Relaxed surfaces of LaNi6Ge4 (P-6m2)

Miller indices refer to the conventional cell with roughly a = 6.9 Å, c = 3.9 Å. A slab's termination, or an adsorbate's site, needn't be the most stable one. Unless it was free, the lattice is the bulk crystal's, which may come from another functional.

A (20-21) slab (20 Ge, 5 La and 30 Ni atoms), relaxed in r2SCAN with the first 17 atoms held:
55
Lattice="6.785 0 0 3.3925 9.7004 0 0 0 26.4421" pbc="T T F"
Ge 4.781 8.377 11.185
Ge 8.789 8.377 11.185
Ge 6.785 3.204 11.609
Ni 3.392 2.528 12.498
Ge 3.392 4.955 12.495
Ni 3.392 9.48 12.922
Ni 4.667 6.936 13.078
Ni 8.903 6.936 13.078
La 6.785 9.212 13.274
Ge 1.388 1.747 13.523
Ge 5.396 1.747 13.523
Ni 5.472 4.227 13.451
Ni 8.098 4.227 13.451
Ge 6.785 6.275 13.947
Ni 3.392 5.598 14.835
Ge 3.392 8.025 14.833
Ni 6.785 2.85 15.26
Ge 6.785 8.65 7.912
Ni 6.785 6.357 8.158
La 6.785 3.051 8.408
Ni 3.392 3.365 8.523
Ni 2.139 0.824 8.599
Ni 4.646 0.824 8.599
Ge 2.094 5.384 8.713
Ge 4.691 5.384 8.713
Ni 4.762 7.85 8.901
Ni 8.808 7.85 8.901
Ge 6.785 0.095 9.021
Ge 3.392 1.904 10.25
Ni 6.785 9.17 10.302
Ni 3.392 6.412 10.614
Ni 2.097 3.93 10.728
Ni 4.688 3.93 10.728
La 6.785 6.115 10.877
Ni 1.279 1.153 11.092
Ni 5.506 1.153 11.092
Ni 1.265 0.282 15.375
Ni 5.52 0.282 15.375
La 3.392 2.577 15.615
Ni 5.433 7.291 15.718
Ni 8.137 7.291 15.718
Ge 5.366 4.826 15.934
Ge 8.204 4.826 15.934
Ge 6.785 9.256 16.218
Ge 6.785 1.368 17.194
Ni 3.392 8.666 17.2
Ni 6.785 6.029 17.439
Ni 1.384 3.19 17.641
Ni 5.401 3.19 17.641
Ni 2.092 0.588 17.887
Ni 4.693 0.588 17.887
Ge 5.41 7.896 18.143
Ge 8.16 7.896 18.143
La 3.392 5.567 18.212
Ge 3.392 2.427 18.657

A (10-11) slab (16 Ge, 4 La and 24 Ni atoms), relaxed in r2SCAN with the first 16 atoms held:
44
Lattice="6.785 0 0 3.3925 7.0299 0 0 0 28.4432" pbc="T T F"
Ge 4.781 6.263 12.267
Ge 8.789 6.263 12.267
Ge 3.392 2.6 12.364
Ni 1.313 1.596 13.023
Ni 5.472 1.596 13.023
Ni 2.118 4.274 13.573
Ni 4.667 4.274 13.573
Ge 6.785 3.362 14.172
Ni 3.392 6.726 14.271
La 6.785 6.355 14.514
Ni 3.392 2.429 14.785
Ge 1.388 1.352 15.492
Ge 5.396 1.352 15.492
Ge 3.392 4.718 15.59
Ni 5.472 3.715 16.249
Ni 8.098 3.715 16.249
La 6.785 1.964 8.099
Ni 3.392 2.654 8.255
Ni 6.785 5.341 8.702
Ge 4.741 4.335 8.917
Ge 8.829 4.335 8.917
Ge 3.392 0.54 9.054
Ni 4.754 6.571 9.903
Ni 8.816 6.571 9.903
Ni 2.081 2.195 10.335
Ni 4.704 2.195 10.335
Ge 6.785 1.242 10.964
Ni 3.392 4.604 11.05
La 6.785 4.23 11.236
Ni 3.392 0.342 11.553
Ni 4.671 6.383 16.734
Ni 8.899 6.383 16.734
Ge 6.785 5.399 17.327
Ni 6.785 1.878 17.534
La 3.392 1.486 17.756
Ni 3.392 4.547 17.988
Ge 3.392 6.764 18.786
Ge 5.343 3.49 18.908
Ge 8.227 3.49 18.908
Ni 5.488 5.812 19.227
Ni 8.082 5.812 19.227
Ni 1.422 1.278 19.698
Ni 5.363 1.278 19.698
Ge 3.392 0.3 20.494

A (0001) slab (12 Ge, 3 La and 18 Ni atoms), relaxed in r2SCAN with the first 11 atoms held:
33
Lattice="6.785 0 0 -3.3925 5.8759 0 0 0 25.2878" pbc="T T F"
La 0 0 11.679
Ni 3.392 0.443 11.679
Ni 2.08 2.716 11.679
Ni 4.705 2.716 11.679
Ge 0 3.917 11.679
Ge 2.004 1.157 13.609
Ge 4.781 1.157 13.609
Ni 0 2.445 13.609
Ge 3.392 3.562 13.609
Ni -1.275 4.653 13.609
Ni 1.275 4.653 13.609
La 0 0 7.651
Ge 0 3.917 7.704
Ni 3.392 0.461 8.087
Ni 2.095 2.708 8.087
Ni 4.69 2.708 8.087
Ni 0 2.44 9.707
Ni -1.279 4.656 9.707
Ni 1.279 4.656 9.707
Ge 1.954 1.128 9.792
Ge 4.831 1.128 9.792
Ge 3.392 3.619 9.792
Ni 3.392 0.459 15.528
Ni 2.093 2.709 15.528
Ni 4.691 2.709 15.528
Ge 0 3.917 15.458
La 0 0 15.666
Ni 0 2.394 17.207
Ni -1.319 4.679 17.207
Ni 1.319 4.679 17.207
Ge 2.053 1.185 17.556
Ge 4.732 1.185 17.556
Ge 3.392 3.505 17.556

A (10-10) slab (8 Ge, 2 La and 12 Ni atoms), relaxed in r2SCAN with the first 8 atoms held:
22
Lattice="3.8591 0 0 0 6.785 0 0 0 26.1692" pbc="T T F"
Ge 1.93 1.388 11.316
Ge 1.93 5.396 11.316
Ni 0 0 12.03
La 0 3.392 12.473
Ni 1.93 1.275 13.696
Ni 1.93 5.51 13.696
Ge 0 0 14.432
Ge 1.93 3.392 14.787
Ni 1.93 2.133 8.158
Ni 1.93 4.652 8.158
Ge 0 3.392 8.42
Ge 1.93 0 8.841
Ni 0 1.325 9.765
Ni 0 5.46 9.765
Ni 1.93 3.392 10.148
Ni 0 2.06 15.544
Ni 0 4.725 15.544
Ni 1.93 0 15.96
Ge 1.93 2.039 17.257
Ge 1.93 4.746 17.257
Ni 0 3.392 17.574
La 0 0 18.245

A (30-31) slab (24 Ge, 6 La and 36 Ni atoms), relaxed in r2SCAN with the first 26 atoms held:
66
Lattice="6.785 0 0 3.3925 12.9831 0 0 0 25.958" pbc="T T F"
Ni 5.472 8.894 11.032
Ni 8.098 8.894 11.032
Ge 6.785 10.997 11.152
Ni 6.785 4.424 11.313
Ge 5.396 6.467 11.55
Ge 8.173 6.467 11.55
La 3.392 4.223 11.708
Ge 3.392 12.879 11.708
Ni 1.275 1.949 11.925
Ni 5.51 1.949 11.925
Ni 3.392 10.492 12.147
Ni 5.472 12.335 12.779
Ni 8.098 12.335 12.779
Ge 3.392 1.455 12.898
Ni 6.785 7.865 13.06
Ge 5.396 9.909 13.296
Ge 8.173 9.909 13.296
Ge 6.785 3.337 13.455
La 3.392 7.664 13.455
Ni 5.51 5.39 13.672
Ni 8.06 5.39 13.672
Ni 6.785 0.95 13.894
Ni 2.08 2.793 14.526
Ni 4.705 2.793 14.526
Ge 3.392 4.897 14.645
Ni 6.785 11.306 14.806
La 6.785 10.265 8.029
Ni 3.392 10.381 8.116
Ge 4.609 12.467 8.053
Ge 8.961 12.467 8.053
Ge 3.392 6.124 8.257
Ni 2.14 8.085 8.617
Ni 4.645 8.085 8.617
Ni 3.392 3.933 8.973
Ge 6.785 7.47 9.165
Ni 5.413 5.537 9.398
Ni 8.157 5.537 9.398
Ni 6.785 0.984 9.638
Ge 1.295 3.095 9.71
Ge 5.49 3.095 9.71
La 3.392 0.819 9.791
Ge 3.392 9.402 10.104
Ni 4.682 11.484 10.218
Ni 8.888 11.484 10.218
Ni 3.392 7.029 10.522
Ge 1.96 0.392 15.084
Ge 4.825 0.392 15.084
Ge 6.785 6.758 15.169
La 3.392 11.038 15.246
Ni 5.474 8.762 15.386
Ni 8.096 8.762 15.386
Ni 6.785 4.393 15.687
Ni 2.051 6.166 16.143
Ni 4.734 6.166 16.143
Ni 3.392 1.764 16.426
Ge 3.392 8.05 16.648
Ge 2.044 3.824 16.773
Ge 4.741 3.824 16.773
Ge 6.785 10.25 16.946
Ni 5.472 12.209 17.113
Ni 8.098 12.209 17.113
La 6.785 1.561 17.203
Ni 6.785 7.894 17.225
Ni 4.65 9.761 17.576
Ni 8.92 9.761 17.576
Ge 3.392 11.615 18.232
